Relaxed structures: amorphous Hf0.8Ho0.2O1.9 on GaN

The learned potential PET-MAD made the insulator by melting and quenching. DFT then relaxed each cell, the stacks only partly.

A cell of the glass alone (24 Hf, 6 Ho and 57 O atoms), relaxed in r2SCAN:
87
Lattice="10.258 -0.1703 0.25 -0.1703 10.5142 -0.0031 0.25 -0.0031 10.4957" pbc="T T T"
Hf 3.686 1.897 0.122
O 0.347 4.588 0.104
O 0.447 0.245 0.206
O 3.959 8.612 0.251
O 5.402 0.859 0.647
O 4.354 5.677 0.701
Hf 10.126 6.534 0.656
O 2.904 0.219 1.031
Ho 9.69 2.392 0.992
O 2.613 3.206 0.99
Hf 8.727 9.539 1.011
Hf 2.246 5.143 1.246
O 0.971 8.728 1.55
O 8.637 7.6 1.592
Hf 4.748 9.539 1.881
O 6.819 5.238 2.024
O 6.926 9.738 2.018
O 0.577 5.996 2.139
O 7.815 2.43 2.352
Hf 1.346 0.321 2.502
O 9.389 0.199 2.61
O 0.618 2.382 2.674
O 5.458 7.77 2.732
O 2.929 5.998 2.928
Hf 4.903 5.853 3.014
O 5.039 3.699 3.263
O 3.223 9.069 3.275
Hf 7.525 0.677 3.483
Hf 7.118 3.902 3.506
Ho 1.38 7.573 3.498
O 5.366 0.252 3.638
O 2.787 1.369 3.621
Ho 7.611 7.711 3.55
O 0.604 9.781 4.099
Hf 4.402 2.122 4.402
O 6.678 5.872 4.386
Hf 0.32 2.919 4.512
O 9.557 7.056 4.518
O 8.831 4.015 4.618
O 7.827 9.597 4.745
O 6.582 2.222 4.767
O 8.94 1.51 4.938
O 1.026 4.724 5.042
O 4.326 5.589 5.059
Hf 4.121 9.455 5.065
O 2.126 7.149 5.739
Hf 9.5 10.219 5.682
O 5.296 8.119 5.85
O 0.967 1.518 5.895
Hf 9.368 5.644 5.857
O 4.458 0.763 6.034
O 3.438 3.082 6.006
Hf 2.645 5.226 6.147
O 2.42 9.655 6.141
Hf 5.824 6.204 6.325
Hf 7.753 2.512 6.535
O 7.794 6.643 6.627
O 6.449 4.175 6.667
Hf 2.638 1.034 6.947
O 9.196 3.787 7.147
O 0.075 6.497 7.278
Hf 1.41 8.235 7.323
O 9.85 9.057 7.274
O 8.798 0.865 7.369
O 4.284 5.647 7.718
Ho 4.796 3.413 7.836
O 1.879 4.497 7.862
O 6.498 1.899 8.002
O 1.533 10.341 8.383
Ho 8.491 7.484 8.498
O 3.01 8.179 8.525
O 3.522 1.769 8.682
Hf 10.326 4.185 8.836
Hf 9.96 0.271 8.903
O 0.26 2.39 8.965
O 6.278 6.827 9.124
O 0.447 8.173 9.437
Hf 4.278 6.927 9.562
O 8.424 9.313 9.567
O 8.967 5.827 9.809
Hf 6.995 1.833 9.925
O 5.439 3.286 10.012
O 8.187 3.391 10.142
Hf 2.115 9.194 10.26
O 2.277 6.646 10.431
O 8.633 0.906 10.544
Ho 6.86 5.096 10.45

A cell of the glass alone (24 Hf, 6 Ho and 57 O atoms), relaxed in r2SCAN:
87
Lattice="10.8754 0.5506 0.5015 0.5506 10.6749 0.4881 0.5015 0.4881 9.9361" pbc="T T T"
Hf 5.472 2.994 0.374
O 4.448 4.78 0.462
O 4.534 1.174 0.596
Ho 2.015 8.758 0.821
O 1.99 2.586 0.988
O 4.371 8.684 1.077
Hf 2.551 4.55 1.191
O 0.643 5.319 1.346
O 7.507 0.885 1.481
O 9.269 4.527 1.485
Hf 7.675 5.874 1.491
O 10.727 9.907 1.59
O 10.058 1.815 1.932
O 6.828 9.372 1.888
Hf 8.277 2.719 2.048
O 6.622 4.085 2.033
Hf 3.103 1.312 2.2
O 5.711 6.584 2.228
O 4.224 3.046 2.378
O 2.185 10.407 2.651
O 3.135 5.43 2.969
Hf 5.269 8.446 3.071
Hf 5.061 4.794 3.186
O 8.467 6.501 3.199
Hf 10.239 5.243 3.359
O 4.941 10.509 3.433
O 0.851 3.555 3.526
Hf 10.865 10.649 3.551
Hf 7.238 10.657 3.665
O 7.32 1.829 3.768
O 8.915 3.768 3.866
O 3.561 8.039 3.932
O 9.019 9.79 3.951
O 0.99 8.718 4.148
O 2.383 1.258 4.152
Ho 1.884 6.407 4.545
O 6.563 8.819 4.58
O 10.121 1.146 4.657
O 10.658 6.65 4.658
Hf 2.705 9.751 4.737
O 5.923 5.08 4.85
Ho 8.728 7.85 4.932
Hf 8.735 2.378 5.182
Hf 1.234 2.596 5.193
O 2.151 4.328 5.769
O 4.586 2.655 6.117
O 4.175 9.78 6.234
O 2.215 7.663 6.266
O 7.076 10.864 6.331
O 10.214 3.203 6.415
O 1.61 10.382 6.444
O 7.116 7.485 6.646
O 9.862 8.423 6.676
O 7.592 2.984 6.795
Ho 6.42 5.357 6.885
Hf 5.988 9.188 6.905
Hf 5.997 1.7 7.09
O 4.183 5.622 7.074
O 2.068 2.083 7.243
Hf 3.413 3.78 7.27
Hf 11.4 9.246 7.589
O 8.586 5.478 7.652
Hf 3.144 10.736 7.837
Hf 2.915 6.92 8.06
Hf 9.178 3.688 8.178
O 0.768 6.901 8.174
O 4.75 7.886 8.152
O 5.212 10.935 8.343
O 5.376 3.479 8.395
Ho 8.599 7.733 8.374
O 2.247 9.007 8.557
O 7.184 0.944 8.804
O 9.946 9.695 8.95
O 10.048 1.825 8.996
O 2.418 4.956 8.953
O 6.845 9 8.956
O 10.861 4.332 9.066
Ho 0.99 2.06 9.608
O 7.101 6.485 9.658
O 2.913 11.119 9.822
O 7.964 3.516 9.869
Hf 11.15 6.06 9.98
Hf 5.367 7.39 10.004
O 3.261 7.124 10.214
Hf 6.298 10.569 10.202
O 9.547 7.253 10.276
Hf 9.64 11.072 10.312

A cell of the glass alone (24 Hf, 6 Ho and 57 O atoms), relaxed in r2SCAN:
87
Lattice="10.2908 -0.1609 -0.1089 -0.1609 10.2113 -0.1831 -0.1089 -0.1831 10.542" pbc="T T T"
O 7.204 9.438 0.231
Hf 2.616 0.387 0.391
O 3.644 3.313 0.431
Ho 1.387 4.085 0.491
O 0.285 7.315 0.593
O 4.502 0.571 0.67
O 1.234 1.844 0.838
O 2.764 5.807 0.867
O 5.486 6.157 0.879
Hf 8.084 4.222 1.162
Ho 8.571 7.962 1.201
Hf 5.548 9.512 1.374
Hf 2.099 7.568 1.503
Hf 9.662 1.492 1.59
O 9.555 9.784 1.841
O 10.022 3.781 1.895
Hf 4.195 4.627 1.884
O 7.876 2.35 2.008
O 1.82 9.659 1.999
O 8.245 5.954 2.124
O 6.304 4.343 2.272
O 4.06 8.473 2.287
O 6.899 8.235 2.649
O 2.273 4.124 3.028
O 4.394 2.935 3.067
O 5.668 0.4 3.217
Hf 6.445 6.214 3.238
O 1.367 6.595 3.152
O 4.327 6.052 3.449
O 0.003 1.623 3.695
Ho 6.41 2.571 3.657
Hf 0.729 10.068 3.674
Hf 0.484 4.78 3.767
Hf 4.047 9.615 4.094
O 9.568 8.735 4.322
O 2.742 0.93 4.54
Hf 7.575 9.005 4.502
Hf 3.14 2.937 4.613
O 8.991 4.036 4.597
O 2.349 8.591 4.595
O 7.781 6.829 4.658
Hf 2.873 6.589 4.819
O 6.266 4.786 4.858
O 5.564 8.415 4.923
O 7.525 0.88 5.076
O 1.149 3.408 5.2
O 5.139 2.475 5.524
Ho 9.514 1.983 5.642
O 1.107 5.94 5.602
O 3.471 4.71 5.769
Hf 8.057 5.272 5.899
O 0.643 0.411 6.152
O 4.419 0.011 6.327
O 7.787 8.678 6.492
O 3.799 7.232 6.565
Ho -0.156 8.315 6.581
Hf 5.312 4.22 6.714
Hf 6.212 1.123 6.831
Hf 2.523 0.489 6.936
O 2.791 2.558 6.93
O 7.342 3.647 6.976
Hf 5.719 8 6.973
Hf 1.504 4.339 7.085
O 6.391 6.067 7.224
O 9.257 6.203 7.184
O 9.986 3.384 7.311
O 1.871 8.842 7.434
O 8.178 1.306 7.599
O 6.022 9.77 7.946
O 5.389 2.403 8.081
O 1.41 6.16 8.365
O 4.454 4.735 8.537
Hf 2.872 7.484 8.45
O 9.674 8.446 8.644
Hf 8.477 3.053 8.701
O 4.899 7.526 8.905
Ho 8.022 9.848 8.872
O 2.755 0.886 8.97
Hf 3.639 2.791 9.049
O 1.868 3.696 8.979
Hf 9.744 6.442 9.163
Hf 5.95 5.866 9.568
O 7.823 6.687 9.819
O 7.006 4.013 9.878
O 9.567 4.425 9.902
O 8.85 1.626 10.12
O 2.444 8.435 10.203

A cell of the glass alone (24 Hf, 6 Ho and 57 O atoms), relaxed in r2SCAN:
87
Lattice="10.3025 -0.0102 -0.2655 -0.0102 10.5473 0.1621 -0.2655 0.1621 10.3629" pbc="T T T"
O 5.318 1.885 -0.06
O 8.762 10.148 -0.064
O 7.928 2.745 0.106
O 7.323 7.403 0.279
O 0.892 9.206 0.632
Ho 4.222 10.471 0.599
O 0.149 1.399 0.893
Hf 4.465 3.517 1.07
O 0.642 3.84 1.322
O 5.562 5.192 1.279
O 1.722 6.31 1.421
O 2.97 1.841 1.474
Hf 9.279 2.848 1.58
O 6.344 10.38 1.668
Hf 10.01 10.121 1.759
O 8.247 4.623 1.857
Hf 2.483 8.135 1.874
Hf 6.858 8.356 1.944
O 4.857 7.867 2.029
O 8.61 1.122 2.546
O 3.353 9.932 2.551
O 5.379 2.66 2.715
O 8.658 8.865 2.7
O 3.736 4.542 2.851
Hf 4.942 6.174 3.022
O 0.939 8.763 3.085
Ho 1.509 4.763 3.181
O 6.92 6.638 3.239
O 0.772 0.769 3.297
Ho 6.534 0.967 3.348
Hf 2.736 0.985 3.473
O 10.025 6.111 3.511
O 9.677 3.324 3.626
O 2.978 6.976 3.61
Hf 8.286 5.111 3.736
O 2.653 2.844 4.204
Hf 10.067 7.981 4.244
Hf 9.719 1.321 4.402
Hf 4.586 3.39 4.504
O 6.236 9.55 4.527
O 6.872 3.884 4.573
O 4.725 1.253 4.653
O 9.631 9.887 5.138
O 4.649 5.628 5.209
O 7.843 1.179 5.315
O 1.686 4.962 5.387
O 8.373 7.512 5.438
O 2.537 10.611 5.518
Hf 2.713 6.696 5.591
Hf 7.775 9.363 5.859
Hf 4.565 9.999 5.908
O 0.9 7.457 6.029
O 0.508 1.967 6.205
O 9.233 4.512 6.359
Ho 7.488 3.026 6.481
O 3.582 8.321 6.51
O 5.269 3.505 6.592
Hf 0.97 3.811 6.827
O 6.157 9.331 7.054
Hf 2.034 0.816 7.238
O 4.167 0.587 7.31
O 2.722 2.839 7.27
Ho 9.203 6.541 7.408
Hf 5.07 5.567 7.46
O 3.066 5.944 7.505
O 6.975 6.264 7.876
O 8.597 8.776 7.903
O 6.622 1.773 8.137
O 1.546 9.493 8.101
Hf 4.563 2.393 8.261
Hf 2.764 7.883 8.499
O 0.335 1.076 8.652
O 4.808 7.315 8.684
O 0.638 3.858 8.816
O 0.969 6.967 8.848
Hf 6.486 8.36 8.82
O 5.211 4.331 9.03
Hf -0.188 9.79 9.24
O 2.822 1.285 9.256
O 9.12 5.695 9.503
O 5.695 9.954 9.641
Hf 6.927 1.068 9.992
Hf 1.377 2.402 10.207
Ho 7.069 5.259 10.242
Hf 0.753 5.458 10.19
O 2.592 4.178 10.345
O 3.021 8.671 10.334

A cell of the glass alone (24 Hf, 6 Ho and 57 O atoms), relaxed in r2SCAN:
87
Lattice="10.5056 -0.197 0.0056 -0.197 10.4984 -0.1057 0.0056 -0.1057 10.3527" pbc="T T T"
O 9.565 5.891 0.004
O 2.782 9.618 0.09
O 0.204 9.326 0.423
O 3.987 4.738 0.578
Ho 9.462 3.8 0.921
O 7.984 8.958 0.866
O 5.128 10.362 0.95
Hf 5.719 3.627 0.976
Hf 5.864 8.506 1.302
Ho 2.4 3.285 1.417
O 4.109 7.458 1.351
Hf 1.889 8.357 1.499
O 6.891 6.649 1.557
O 4.349 2.19 1.707
O 7.582 2.893 1.732
O 9.277 0.639 1.997
O 0.414 3.562 2.526
O 1.833 6.508 2.459
Hf 9.133 9.196 2.588
O 3.068 9.413 2.729
O 5.691 4.628 2.773
O 9.238 5.352 2.755
Hf 4.591 0.557 2.934
O 0.537 8.969 3.023
Ho 4.024 5.978 3.141
O 5.791 9.422 3.132
O 2.206 1.409 3.233
Hf 7.995 1.791 3.323
Hf 7.333 5.626 3.535
O 8.228 7.736 3.626
Hf 0.485 5.648 3.655
O 6.093 1.554 3.895
O 2.508 4.157 3.86
O 8.167 10.268 4.113
O 5.824 6.904 4.176
Hf 1.844 10.114 4.198
Hf 0.972 2.539 4.397
O 7.554 3.614 4.442
O 9.426 2.108 4.73
Hf 6.732 8.641 4.679
O 3.951 0.318 4.881
O 3.046 6.341 5.131
O 0.541 0.568 5.233
O 0.324 4.399 5.22
O 0.316 7.07 5.249
O 8.208 5.793 5.485
O 4.765 4.158 5.694
Hf 5.949 2.574 5.768
Hf 2.901 4.394 5.894
O 2.252 9.191 5.915
Hf 8.91 3.816 6.081
Hf 9.186 0.417 6.162
O 1.95 2.664 6.279
O 5.55 8.858 6.335
O 8.267 8.873 6.347
O 7.341 1.032 6.41
Hf 2.034 7.318 6.485
Hf 9.242 7.011 6.641
Hf 3.957 10.235 6.772
O 4.797 1.626 7.022
O 7.177 3.536 7.095
O 9.616 2.146 7.264
O 9.712 5.146 7.545
O 2.282 5.474 7.65
O 0.416 7.688 7.858
O 3.13 8.098 8.029
Hf 6.637 8.861 8.065
O 2.737 0.292 8.238
O 7.959 7.231 8.284
Ho 1.129 2.069 8.388
O 5.086 10.078 8.541
O 0.169 0.064 8.602
Ho 7.468 2.031 8.62
O 7.957 -0.185 8.91
Hf 0.57 5.727 9.013
Hf 1.475 9.199 8.965
O 5.862 7.618 9.619
Ho 3.834 6.55 9.665
O 5.645 2.139 9.797
O 0.879 3.982 9.882
Hf 4.171 0.717 9.974
O 9.308 1.895 9.967
O 7.145 4.423 10.021
Hf 7.677 6.3 10.089
O 1.761 7.062 10.08
O 2.439 1.825 10.169
Hf 9.416 -0.086 10.29

A cell of the glass alone (24 Hf, 6 Ho and 57 O atoms), relaxed in r2SCAN:
87
Lattice="10.0555 0.1542 0.1356 0.1542 10.4718 -0.0903 0.1356 -0.0903 10.5874" pbc="T T T"
O 2.085 5.903 0.015
O 0.347 8.993 0.006
O 6.268 2.13 0.319
O 8.958 6.539 0.26
Hf 8.436 2.844 0.534
Hf 8.524 8.426 0.589
Hf 5.128 8.785 0.596
O 3.092 3.46 0.724
O 7.006 9.995 0.728
Hf 5.094 3.983 0.896
O 7.266 4.486 0.972
O 1.661 0.889 1.058
O 0.083 3.47 1.123
O 3.036 8.42 1.229
O 4.571 5.674 1.846
O 4.541 10.521 1.752
Hf 6.161 1.07 2.115
Hf 1.782 2.789 2.104
O 8.158 1.606 2.189
Ho 8.669 5.545 2.301
Ho 2.364 6.446 2.399
Hf 2.539 10.081 2.45
O 8.464 7.972 2.484
O 5.656 3.025 2.587
O 5.62 8.271 2.583
O 1.238 8.687 3.074
O 0.359 6.217 3.166
O 1.916 4.368 3.292
Hf 5.366 6.53 3.503
O 1.017 1.243 3.57
O 3.418 2.301 3.583
O 9.141 3.815 3.805
O 7.075 5.534 3.835
Hf 9.675 8.208 4.109
O 6.179 1.028 4.177
Ho 8.887 1.692 4.215
O 3.512 7.055 4.174
O 3.316 10.182 4.301
Hf 5.223 2.961 4.574
Hf 0.437 4.672 4.681
Ho 5.362 9.523 4.663
O 8.651 9.919 4.718
O 4.604 4.879 4.799
Hf 2.419 1.591 5.167
O 9.088 6.615 5.336
O 6.093 7.467 5.383
O 1.077 2.969 5.831
Hf 7.237 5.631 5.907
O 1.573 5.908 5.929
O 0.343 8.481 6.002
O 6.526 3.636 6.066
Hf 3.585 6.062 6.121
O 4.136 2.307 6.179
O 8.876 1.589 6.564
O 9.073 4.618 6.555
O 5.262 9.931 6.741
Hf 8.96 10.101 6.745
O 2.447 0.43 6.823
O 3.615 7.873 6.922
Hf 1.967 9.03 7.102
O 5.609 5.746 7.26
Hf 10.036 6.488 7.333
Hf 9.756 3.1 7.725
O 3.299 4.753 7.747
O 8.026 6.736 7.743
Hf 5.126 3.657 7.762
Ho 5.795 8.056 7.884
O 0.371 10.152 7.916
Hf 4.093 0.685 8.08
O 7.639 9.578 8.094
O 5.964 1.745 8.176
O 1.234 7.486 8.316
O 0.626 4.75 8.351
O 3.645 2.529 8.825
O 2.662 9.774 9.005
O 1.02 2.285 9.087
O 8.374 3.496 9.154
Hf 2.268 4.021 9.365
Hf 6.888 0.587 9.489
O 5.274 10.067 9.482
O 5.576 4.426 9.586
Ho 7.507 5.58 9.603
O 4.334 7.631 9.608
Hf 0.834 0.303 9.875
Hf 2.396 7.682 9.985
O 8.873 0.975 10.102
O 6.831 7.636 10.258

A periodic stack with two interfaces, and hydrogen caps where the channel is cut (120 Ga, 18 H, 32 Hf, 8 Ho, 120 N and 85 O atoms), relaxed in r2SCAN:
383
Lattice="9.5674 5.5237 0 -9.5674 5.5237 0 0 0 47.1192" pbc="T T T"
Ga -0.017 0.019 0.025
Ga 6.333 5.516 0.038
Ga -1.604 2.779 0.075
Ga -6.421 5.518 0.133
Ga 0.024 5.57 0.05
N -0.009 1.848 0.646
N -4.782 4.602 0.639
N -1.583 4.62 0.641
N 4.741 4.582 0.58
N 7.951 4.617 0.625
N -3.196 7.352 0.642
N -0.027 7.424 0.645
N 3.163 7.369 0.597
N 3.148 1.857 0.65
N 1.6 4.62 0.671
N 6.36 7.358 0.654
N 1.537 10.113 0.665
Ga 0.005 1.843 2.595
Ga 3.183 1.854 2.591
Ga -4.776 4.6 2.59
Ga -1.593 4.61 2.595
Ga 1.6 4.605 2.592
Ga 4.77 4.599 2.565
Ga -3.188 7.363 2.581
Ga -0.003 7.38 2.584
Ga 3.182 7.363 2.562
Ga 6.372 7.364 2.599
Ga -1.595 10.124 2.583
Ga 1.581 10.118 2.608
N 0 0 3.237
N -4.784 2.762 3.237
N -1.595 2.762 3.237
N 1.595 2.762 3.237
N 4.784 2.762 3.237
N -6.378 5.524 3.237
N -3.189 5.524 3.237
N 0 5.524 3.237
N 3.189 5.524 3.237
N 6.378 5.524 3.237
N -1.595 8.286 3.237
N 1.595 8.286 3.237
Ga 0 0 5.194
Ga -4.784 2.762 5.194
Ga -1.595 2.762 5.194
Ga 1.595 2.762 5.194
Ga 4.784 2.762 5.194
Ga -6.378 5.524 5.194
Ga -3.189 5.524 5.194
Ga 0 5.524 5.194
Ga 3.189 5.524 5.194
Ga 6.378 5.524 5.194
Ga -1.595 8.286 5.194
Ga 1.595 8.286 5.194
N -3.189 1.841 5.835
N 0 1.841 5.835
N 3.189 1.841 5.835
N -7.973 4.603 5.835
N -4.784 4.603 5.835
N -1.595 4.603 5.835
N 1.595 4.603 5.835
N 4.784 4.603 5.835
N 7.973 4.603 5.835
N -3.189 7.365 5.835
N 0 7.365 5.835
N 3.189 7.365 5.835
Ga -3.189 1.841 7.792
Ga 0 1.841 7.792
Ga 3.189 1.841 7.792
Ga -7.973 4.603 7.792
Ga -4.784 4.603 7.792
Ga -1.595 4.603 7.792
Ga 1.595 4.603 7.792
Ga 4.784 4.603 7.792
Ga 7.973 4.603 7.792
Ga -3.189 7.365 7.792
Ga 0 7.365 7.792
Ga 3.189 7.365 7.792
N 0 0 8.432
N -4.784 2.762 8.432
N -1.595 2.762 8.432
N 1.595 2.762 8.432
N 4.784 2.762 8.432
N -6.378 5.524 8.432
N -3.189 5.524 8.432
N 0 5.524 8.432
N 3.189 5.524 8.432
N 6.378 5.524 8.432
N -1.595 8.286 8.432
N 1.595 8.286 8.432
Ga 0 0 10.389
Ga -4.784 2.762 10.389
Ga -1.595 2.762 10.389
Ga 1.595 2.762 10.389
Ga 4.784 2.762 10.389
Ga -6.378 5.524 10.389
Ga -3.189 5.524 10.389
Ga 0 5.524 10.389
Ga 3.189 5.524 10.389
Ga 6.378 5.524 10.389
Ga -1.595 8.286 10.389
Ga 1.595 8.286 10.389
N -3.189 1.841 11.029
N 0 1.841 11.029
N 3.189 1.841 11.029
N -7.973 4.603 11.029
N -4.784 4.603 11.029
N -1.595 4.603 11.029
N 1.595 4.603 11.029
N 4.784 4.603 11.029
N 7.973 4.603 11.029
N -3.189 7.365 11.029
N 0 7.365 11.029
N 3.189 7.365 11.029
H -3.189 1.841 12.049
H 0 1.841 12.049
H 3.189 1.841 12.049
H -7.973 4.603 12.049
H -1.595 4.603 12.049
H 4.784 4.603 12.049
H -3.189 7.365 12.049
H 0 7.365 12.049
H 3.189 7.365 12.049
H -3.189 1.841 16.009
H 0 1.841 16.009
H 3.189 1.841 16.009
H -7.973 4.603 16.009
H -1.595 4.603 16.009
H 4.784 4.603 16.009
H -3.189 7.365 16.009
H 0 7.365 16.009
H 3.189 7.365 16.009
N -3.189 1.841 17.029
N 0 1.841 17.029
N 3.189 1.841 17.029
N -7.973 4.603 17.029
N -4.784 4.603 17.029
N -1.595 4.603 17.029
N 1.595 4.603 17.029
N 4.784 4.603 17.029
N 7.973 4.603 17.029
N -3.189 7.365 17.029
N 0 7.365 17.029
N 3.189 7.365 17.029
Ga 0 0 17.669
Ga -4.784 2.762 17.669
Ga -1.595 2.762 17.669
Ga 1.595 2.762 17.669
Ga 4.784 2.762 17.669
Ga -6.378 5.524 17.669
Ga -3.189 5.524 17.669
Ga 0 5.524 17.669
Ga 3.189 5.524 17.669
Ga 6.378 5.524 17.669
Ga -1.595 8.286 17.669
Ga 1.595 8.286 17.669
N 0 0 19.626
N -4.784 2.762 19.626
N -1.595 2.762 19.626
N 1.595 2.762 19.626
N 4.784 2.762 19.626
N -6.378 5.524 19.626
N -3.189 5.524 19.626
N 0 5.524 19.626
N 3.189 5.524 19.626
N 6.378 5.524 19.626
N -1.595 8.286 19.626
N 1.595 8.286 19.626
Ga -3.189 1.841 20.266
Ga 0 1.841 20.266
Ga 3.189 1.841 20.266
Ga -7.973 4.603 20.266
Ga -4.784 4.603 20.266
Ga -1.595 4.603 20.266
Ga 1.595 4.603 20.266
Ga 4.784 4.603 20.266
Ga 7.973 4.603 20.266
Ga -3.189 7.365 20.266
Ga 0 7.365 20.266
Ga 3.189 7.365 20.266
N -3.189 1.841 22.223
N 0 1.841 22.223
N 3.189 1.841 22.223
N -7.973 4.603 22.223
N -4.784 4.603 22.223
N -1.595 4.603 22.223
N 1.595 4.603 22.223
N 4.784 4.603 22.223
N 7.973 4.603 22.223
N -3.189 7.365 22.223
N 0 7.365 22.223
N 3.189 7.365 22.223
Ga 0 0 22.863
Ga -4.784 2.762 22.863
Ga -1.595 2.762 22.863
Ga 1.595 2.762 22.863
Ga 4.784 2.762 22.863
Ga -6.378 5.524 22.863
Ga -3.189 5.524 22.863
Ga 0 5.524 22.863
Ga 3.189 5.524 22.863
Ga 6.378 5.524 22.863
Ga -1.595 8.286 22.863
Ga 1.595 8.286 22.863
N 0 0 24.82
N -4.784 2.762 24.82
N -1.595 2.762 24.82
N 1.595 2.762 24.82
N 4.784 2.762 24.82
N -6.378 5.524 24.82
N -3.189 5.524 24.82
N 0 5.524 24.82
N 3.189 5.524 24.82
N 6.378 5.524 24.82
N -1.595 8.286 24.82
N 1.595 8.286 24.82
Ga -0.006 1.83 25.439
Ga 1.603 4.611 25.431
Ga -6.36 7.362 25.437
Ga -3.182 1.842 25.479
Ga -4.78 4.601 25.47
Ga -1.601 4.602 25.466
Ga 4.79 4.602 25.48
Ga -3.183 7.368 25.484
Ga -0.002 7.377 25.469
Ga 3.18 7.368 25.485
Ga -1.593 10.119 25.497
Ga 1.591 10.124 25.478
N 0.014 1.81 27.367
N -4.773 4.584 27.428
N -1.597 4.61 27.422
N 1.624 4.605 27.366
N 4.822 4.608 27.437
N -6.32 7.359 27.374
N -3.167 7.37 27.433
N 0.002 7.378 27.413
N 1.6 10.122 27.43
N -3.148 1.853 27.451
N 3.174 7.368 27.452
N -1.578 10.101 27.47
Ga 1.621 2.738 27.86
Ga 0.02 5.531 27.949
Ga -6.373 5.524 28.016
Ga 4.791 8.264 28.025
Ga -1.526 2.78 28.067
Ga -9.549 5.515 28.095
Ga -3.184 5.538 28.094
Ga 3.203 5.507 28.076
Ga 6.418 5.523 28.093
Ga -4.748 8.294 28.075
Ga -1.579 8.259 28.146
Ga 1.574 8.292 28.131
O 1.761 2.733 29.695
O 0.174 5.501 29.784
O -1.095 2.787 29.885
O 3.414 5.539 29.889
O 9.515 5.529 29.947
O -6.404 5.579 29.873
O -3.403 5.576 29.912
O 4.785 8.219 29.945
O 6.493 5.753 29.958
O -1.628 8.012 30.007
O -4.741 8.215 29.952
O 1.258 8.383 29.954
Hf 0.601 3.876 30.907
Hf 3.151 1.905 30.97
Hf -4.746 4.497 30.992
Hf 4.773 6.427 30.958
Hf -1.446 1.131 31.119
Hf -0.037 7.114 31.21
Hf -3.216 7.596 31.319
Hf 1.235 10.025 31.363
O -4.866 6.474 31.994
O 2.3 3.41 32.105
O -6.42 4.026 32.06
O -7.619 6.326 32.122
O -1.776 6.467 32.117
O 6.43 6.983 32.181
O -0.519 2.845 32.295
O 0.65 5.425 32.31
O 0.39 8.596 32.379
O 9.16 5.74 32.538
O -3.689 3.992 32.603
O -3.346 8.949 32.743
O 3.92 6.334 32.806
Ho -1.601 4.627 33.257
Hf 0.689 1.639 33.621
Hf 2.476 4.909 33.669
Ho -5.729 5.299 33.839
Hf 5.515 7.603 33.932
O 3.9 3.926 34.646
O -7.248 6.543 34.633
O 1.017 3.57 34.673
Hf 5.852 3.987 34.65
O -4.003 6.067 34.81
O -2.416 2.951 34.911
O 5.987 5.938 34.87
O -4.949 3.558 35.035
O 1.745 6.114 35.011
O -1.397 5.343 35.235
O -0.211 1.297 35.386
Hf -3.357 4.665 35.911
Hf 0.399 5.276 36.135
O -2.659 8.896 36.234
Ho 1.84 2.012 36.431
Hf -1.547 2.015 36.659
O 0.059 6.713 37.416
O 3.685 2.197 37.509
O -1.117 3.945 37.498
O 1.681 4.129 37.531
O -3.424 2.77 37.583
O -7.285 5.506 37.605
O 7.335 5.967 37.563
O -3.944 5.362 37.714
O 0.207 1.753 38.049
O 5.133 4.506 38.003
Hf -2.431 9.6 38.045
Hf -5.67 6.086 38.655
O -0.347 9.484 38.668
Hf 3.459 3.782 38.777
Ho 5.266 6.536 38.765
Hf -8.765 5.591 38.999
Hf 0.276 3.827 39.139
Hf -2.928 4.057 39.103
Hf -0.501 7.123 39.216
O -1.834 5.653 39.717
O 3.49 5.611 39.769
O -2.222 8.255 39.758
O 0.803 5.634 39.912
O 1.878 3.046 39.986
O 6.689 5.423 40.023
O -5.176 7.776 39.972
O -1.279 2.952 40.065
O -4.513 4.994 40.135
O -7.127 5.959 40.166
O 3.012 8.378 40.255
O -3.703 2.509 40.365
O -0.305 0.295 40.783
O 0.396 7.966 40.827
Hf 2.243 6.706 41.007
Hf -2.045 1.343 41.096
Ho -3.375 6.818 41.051
Hf -1.008 9.415 41.344
Hf -5.192 3.497 41.52
Hf 2.889 2.141 41.623
O 4.11 7.134 42.33
O 2.332 3.798 42.53
O -2.057 7.952 42.475
O -3.722 4.819 42.639
O -4.815 7.589 42.568
O 7.43 5.236 42.683
O -2.172 2.299 42.898
O -7.294 6.38 43.004
O 1.652 6.565 42.994
O 0.196 9.399 42.964
O -6.342 3.894 43.184
O -0.607 4.918 43.242
Hf -2.244 4.13 43.881
Ho -0.304 7.348 43.871
Ho -3.374 9.02 43.966
Hf 1.398 4.612 44.103
Hf -8.003 4.848 44.058
Ho -5.042 6.052 44.15
Hf 3.279 7.462 44.162
Hf 7.818 6.399 44.351
O -0.066 0.143 45.21
O -3.175 5.344 45.244
O 3.018 5.625 45.152
O -1.733 8.337 45.226
O 1.603 8.42 45.158
O -1.738 2.683 45.338
O 1.391 3.09 45.297
O 6.405 5.419 45.264
O -4.699 7.947 45.277
O 4.754 8.125 45.266
O 0.221 5.84 45.396
O -6.632 5.439 45.456
Ga 3.148 5.522 47.043
Ga -4.784 2.764 47.088
Ga 1.566 2.793 47.078
Ga -3.178 5.521 47.103
Ga -4.808 8.23 47.086
Ga -1.633 8.294 47.07
Ga 1.565 8.296 47.072
